Relaxed structures from a DFT study of the (11-26)[1-100] symmetric tilt grain boundary in hcp Re

They can include metastable forms and reference structures, such as a clean host or a free molecule. Learned potentials proposed many of the starting structures, and made any amorphous part.

One form of the boundary (Re76), relaxed in r2SCAN:
76
Lattice="4.7775 0 0 0 9.4011 0 0 0 25.193" pbc="T T T"
Re 1.991 2.35 0.024
Re 2.787 7.051 0.024
Re 4.374 3.585 0.65
Re 0.404 8.286 0.65
Re 2.788 0.031 1.36
Re 1.989 4.732 1.36
Re 0.397 1.339 1.943
Re 4.38 6.039 1.943
Re 2.829 2.446 2.643
Re 1.948 7.146 2.643
Re 0.398 3.756 3.306
Re 4.38 8.456 3.306
Re 1.884 0.211 3.919
Re 2.893 4.912 3.919
Re 4.475 1.487 4.747
Re 0.302 6.188 4.747
Re 2.041 2.677 5.049
Re 2.737 7.377 5.049
Re 2.789 0.369 6.322
Re 4.45 3.729 6.322
Re 1.989 5.07 6.322
Re 0.328 8.43 6.322
Re 2.041 2.677 7.596
Re 2.737 7.377 7.596
Re 4.475 1.487 7.897
Re 0.302 6.188 7.897
Re 1.884 0.211 8.725
Re 2.893 4.912 8.725
Re 0.398 3.756 9.338
Re 4.38 8.456 9.338
Re 2.829 2.446 10.002
Re 1.948 7.146 10.002
Re 0.397 1.339 10.701
Re 4.38 6.039 10.701
Re 2.788 0.031 11.284
Re 1.989 4.732 11.284
Re 4.374 3.585 11.994
Re 0.404 8.286 11.994
Re 1.991 2.35 12.62
Re 2.787 7.051 12.62
Re 4.374 1.115 13.246
Re 0.404 5.816 13.246
Re 2.788 4.669 13.956
Re 1.989 9.37 13.956
Re 0.397 3.362 14.54
Re 4.38 8.063 14.54
Re 2.829 2.255 15.239
Re 1.948 6.955 15.239
Re 0.398 0.945 15.903
Re 4.38 5.645 15.903
Re 1.884 4.49 16.516
Re 2.893 9.19 16.516
Re 4.475 3.214 17.344
Re 0.302 7.914 17.344
Re 2.041 2.024 17.645
Re 2.737 6.725 17.645
Re 4.45 0.972 18.919
Re 2.789 4.331 18.919
Re 0.328 5.672 18.919
Re 1.989 9.032 18.919
Re 2.041 2.024 20.192
Re 2.737 6.725 20.192
Re 4.475 3.214 20.494
Re 0.302 7.914 20.494
Re 1.884 4.49 21.321
Re 2.893 9.19 21.321
Re 0.398 0.945 21.935
Re 4.38 5.645 21.935
Re 2.829 2.255 22.598
Re 1.948 6.955 22.598
Re 0.397 3.362 23.297
Re 4.38 8.063 23.297
Re 2.788 4.669 23.881
Re 1.989 9.37 23.881
Re 4.374 1.115 24.591
Re 0.404 5.816 24.591

One form of the boundary (Re76), relaxed in r2SCAN:
76
Lattice="4.7775 0 0 0 9.4011 0 0 0 25.1945" pbc="T T T"
Re 0.32 1.11 0.038
Re 4.288 5.82 0.012
Re 2.711 2.35 0.649
Re 1.911 7.051 0.649
Re 0.32 3.591 1.26
Re 4.288 8.281 1.286
Re 1.907 0.037 1.971
Re 2.707 4.726 1.998
Re 4.295 1.341 2.585
Re 0.312 6.035 2.558
Re 1.859 2.44 3.259
Re 2.738 7.152 3.275
Re 4.3 3.742 3.94
Re 0.311 8.471 3.925
Re 2.798 0.194 4.547
Re 1.798 4.925 4.533
Re 4.389 6.22 5.303
Re 0.209 1.446 5.461
Re 2.637 2.683 5.654
Re 1.941 7.365 5.702
Re 2.779 5.072 6.918
Re 4.449 8.44 6.936
Re 1.999 0.372 6.977
Re 0.329 3.739 6.959
Re 2.837 2.665 8.193
Re 2.141 7.384 8.242
Re 4.569 6.147 8.435
Re 0.388 1.519 8.592
Re 1.98 4.895 9.348
Re 2.979 0.225 9.362
Re 4.466 3.77 9.97
Re 0.477 8.442 9.955
Re 2.039 2.452 10.62
Re 2.919 7.141 10.637
Re 4.465 1.334 11.338
Re 0.483 6.041 11.311
Re 2.07 0.025 11.897
Re 2.87 4.738 11.925
Re 0.489 3.581 12.609
Re 4.458 8.291 12.635
Re 2.866 2.35 13.246
Re 2.067 7.051 13.246
Re 0.489 1.12 13.884
Re 4.458 5.81 13.857
Re 2.07 4.675 14.595
Re 2.87 9.364 14.568
Re 4.465 3.366 15.155
Re 0.483 8.061 15.182
Re 2.039 2.249 15.872
Re 2.919 6.961 15.856
Re 4.466 0.93 16.522
Re 0.477 5.659 16.538
Re 2.979 4.476 17.13
Re 1.98 9.207 17.145
Re 0.388 3.181 17.9
Re 4.569 7.955 18.058
Re 2.837 2.036 18.3
Re 2.141 6.718 18.251
Re 0.329 0.961 19.534
Re 1.999 4.329 19.515
Re 4.449 5.662 19.556
Re 2.779 9.029 19.574
Re 2.637 2.018 20.839
Re 1.941 6.737 20.79
Re 0.209 3.254 21.032
Re 4.389 7.882 21.19
Re 2.798 4.507 21.945
Re 1.798 9.176 21.96
Re 4.3 0.959 22.552
Re 0.311 5.631 22.568
Re 1.859 2.26 23.234
Re 2.738 6.949 23.217
Re 4.295 3.36 23.908
Re 0.312 8.067 23.935
Re 1.907 4.663 24.522
Re 2.707 9.376 24.494

One form of the boundary (Re74), relaxed in r2SCAN:
74
Lattice="4.7775 0 0 0 9.4011 0 0 0 24.7685" pbc="T T T"
Re 1.561 8.893 0.142
Re 0.724 4.096 0.364
Re 3.168 5.338 0.759
Re 3.939 0.747 0.91
Re 1.693 1.937 1.496
Re 0.811 6.681 1.466
Re 3.179 7.821 2.005
Re 0.73 9.172 2.735
Re 4.019 2.86 2.762
Re 1.668 4.422 2.823
Re 4.034 5.634 3.25
Re 3.182 9.376 4.012
Re 1.65 2.135 4.1
Re 1.679 6.857 4.082
Re 4.064 2.012 5.409
Re 0.481 4.436 5.409
Re 2.847 4.393 5.409
Re 4.022 7.087 5.409
Re 0.825 9.163 5.409
Re 1.65 2.135 6.718
Re 1.679 6.857 6.736
Re 3.182 9.376 6.806
Re 4.034 5.634 7.568
Re 1.668 4.422 7.995
Re 4.019 2.86 8.056
Re 0.73 9.172 8.083
Re 3.179 7.821 8.813
Re 1.693 1.937 9.321
Re 0.811 6.681 9.352
Re 3.939 0.747 9.908
Re 3.168 5.338 10.059
Re 0.724 4.096 10.454
Re 1.561 8.893 10.676
Re 3.195 3.026 11.292
Re 3.982 7.66 11.311
Re 0.795 1.741 11.891
Re 1.583 6.375 11.91
Re 3.217 0.508 12.526
Re 4.054 5.305 12.748
Re 1.61 4.063 13.143
Re 0.839 8.655 13.294
Re 3.967 2.72 13.85
Re 3.085 7.464 13.881
Re 1.598 1.58 14.389
Re 4.047 0.23 15.119
Re 0.758 6.541 15.146
Re 3.109 4.98 15.208
Re 0.743 3.767 15.634
Re 1.596 0.025 16.396
Re 3.098 2.544 16.466
Re 3.127 7.266 16.485
Re 3.952 0.238 17.793
Re 0.756 2.314 17.793
Re 1.931 5.008 17.793
Re 4.296 4.965 17.793
Re 0.714 7.389 17.793
Re 3.098 2.544 19.12
Re 3.127 7.266 19.102
Re 1.596 0.025 19.19
Re 0.743 3.767 19.952
Re 3.109 4.98 20.379
Re 0.758 6.541 20.44
Re 4.047 0.23 20.467
Re 1.598 1.58 21.197
Re 3.967 2.72 21.736
Re 3.085 7.464 21.706
Re 0.839 8.655 22.292
Re 1.61 4.063 22.443
Re 4.054 5.305 22.838
Re 3.217 0.508 23.06
Re 0.795 1.741 23.695
Re 1.583 6.375 23.677
Re 3.195 3.026 24.294
Re 3.982 7.66 24.275

The cleaved cell (Re76), relaxed in r2SCAN:
76
Lattice="4.7775 0 0 0 9.4011 0 0 0 38.193" pbc="T T F"
Re 2.112 2.616 7.179
Re 2.673 7.316 7.179
Re 4.477 1.492 7.685
Re 0.308 6.193 7.685
Re 1.984 0.257 8.255
Re 2.8 4.958 8.255
Re 0.385 3.726 8.763
Re 4.399 8.427 8.763
Re 2.785 2.488 9.544
Re 1.999 7.188 9.544
Re 0.388 1.303 10.21
Re 4.397 6.003 10.21
Re 2.79 0.053 10.795
Re 1.995 4.754 10.795
Re 4.391 3.588 11.503
Re 0.394 8.288 11.503
Re 1.999 2.361 12.164
Re 2.785 7.061 12.164
Re 4.379 1.132 12.815
Re 0.406 5.833 12.815
Re 2.794 4.641 13.45
Re 1.99 9.342 13.45
Re 0.397 3.358 14.053
Re 4.388 8.058 14.053
Re 2.829 2.251 14.769
Re 1.955 6.952 14.769
Re 0.408 0.938 15.45
Re 4.376 5.639 15.45
Re 1.888 4.49 16.042
Re 2.896 9.191 16.042
Re 4.476 3.205 16.831
Re 0.309 7.906 16.831
Re 2.044 2.025 17.186
Re 2.741 6.725 17.186
Re 2.802 4.331 18.437
Re 1.983 9.031 18.437
Re 4.45 0.965 18.453
Re 0.334 5.665 18.453
Re 2.041 2.03 19.722
Re 2.743 6.73 19.722
Re 4.474 3.213 20.031
Re 0.31 7.913 20.031
Re 1.882 4.494 20.835
Re 2.902 9.194 20.835
Re 0.404 0.942 21.46
Re 4.38 5.642 21.46
Re 2.827 2.242 22.141
Re 1.957 6.943 22.141
Re 0.405 3.366 22.805
Re 4.379 8.067 22.805
Re 2.793 4.663 23.398
Re 1.992 9.364 23.398
Re 4.389 1.113 24.111
Re 0.396 5.814 24.111
Re 1.996 2.336 24.788
Re 2.788 7.036 24.788
Re 4.372 3.577 25.356
Re 0.412 8.278 25.356
Re 2.791 0.079 26.027
Re 1.993 4.78 26.027
Re 0.388 1.317 26.702
Re 4.396 6.018 26.702
Re 2.798 2.482 27.409
Re 1.987 7.183 27.409
Re 0.377 3.723 28.006
Re 4.407 8.423 28.006
Re 2.008 0.225 28.628
Re 2.776 4.926 28.628
Re 4.4 1.441 29.455
Re 0.384 6.142 29.455
Re 1.991 2.692 29.94
Re 2.794 7.393 29.94
Re 4.48 3.906 30.517
Re 0.305 8.607 30.517
Re 2.658 0.339 31.014
Re 2.126 5.04 31.014

The cleaved cell (Re76), relaxed in r2SCAN:
76
Lattice="4.7775 0 0 0 9.4011 0 0 0 38.193" pbc="T T F"
Re 2.656 2.765 7.176
Re 2.129 7.466 7.176
Re 0.301 1.63 7.672
Re 4.484 6.33 7.672
Re 2.792 0.412 8.247
Re 1.992 5.113 8.247
Re 4.399 3.855 8.737
Re 0.385 8.556 8.737
Re 2.006 2.648 9.565
Re 2.778 7.348 9.565
Re 4.405 1.433 10.171
Re 0.379 6.134 10.171
Re 1.986 0.212 10.804
Re 2.798 4.912 10.804
Re 0.388 3.728 11.479
Re 4.396 8.429 11.479
Re 2.798 2.494 12.157
Re 1.987 7.195 12.157
Re 0.404 1.295 12.825
Re 4.38 5.996 12.825
Re 2.784 0.035 13.403
Re 2.001 4.736 13.403
Re 4.385 3.557 14.111
Re 0.399 8.257 14.111
Re 1.997 2.345 14.761
Re 2.787 7.046 14.761
Re 4.371 1.114 15.419
Re 0.413 5.815 15.419
Re 2.799 4.642 16.079
Re 1.985 9.343 16.079
Re 0.404 3.346 16.677
Re 4.381 8.046 16.677
Re 2.829 2.239 17.374
Re 1.955 6.939 17.374
Re 0.405 0.924 18.048
Re 4.379 5.625 18.048
Re 1.888 4.483 18.656
Re 2.897 9.184 18.656
Re 4.473 3.192 19.454
Re 0.312 7.892 19.454
Re 2.035 2.019 19.796
Re 2.749 6.72 19.796
Re 4.448 0.962 21.069
Re 2.807 4.323 21.05
Re 0.336 5.663 21.069
Re 1.978 9.024 21.05
Re 2.042 2.02 22.329
Re 2.742 6.72 22.329
Re 4.47 3.197 22.655
Re 0.314 7.898 22.655
Re 1.885 4.488 23.437
Re 2.899 9.189 23.437
Re 0.397 0.929 24.079
Re 4.387 5.63 24.079
Re 2.82 2.225 24.771
Re 1.964 6.925 24.771
Re 0.401 3.368 25.418
Re 4.383 8.069 25.418
Re 2.793 4.648 26.006
Re 1.992 9.349 26.006
Re 4.394 1.136 26.706
Re 0.39 5.837 26.706
Re 1.996 2.323 27.412
Re 2.788 7.024 27.412
Re 4.39 3.568 27.975
Re 0.394 8.268 27.975
Re 2.775 0.056 28.64
Re 2.01 4.756 28.64
Re 0.368 1.309 29.405
Re 4.416 6.009 29.405
Re 2.799 2.508 29.974
Re 1.985 7.209 29.974
Re 0.319 3.785 30.499
Re 4.465 8.486 30.499
Re 2.113 0.187 31.017
Re 2.672 4.887 31.017
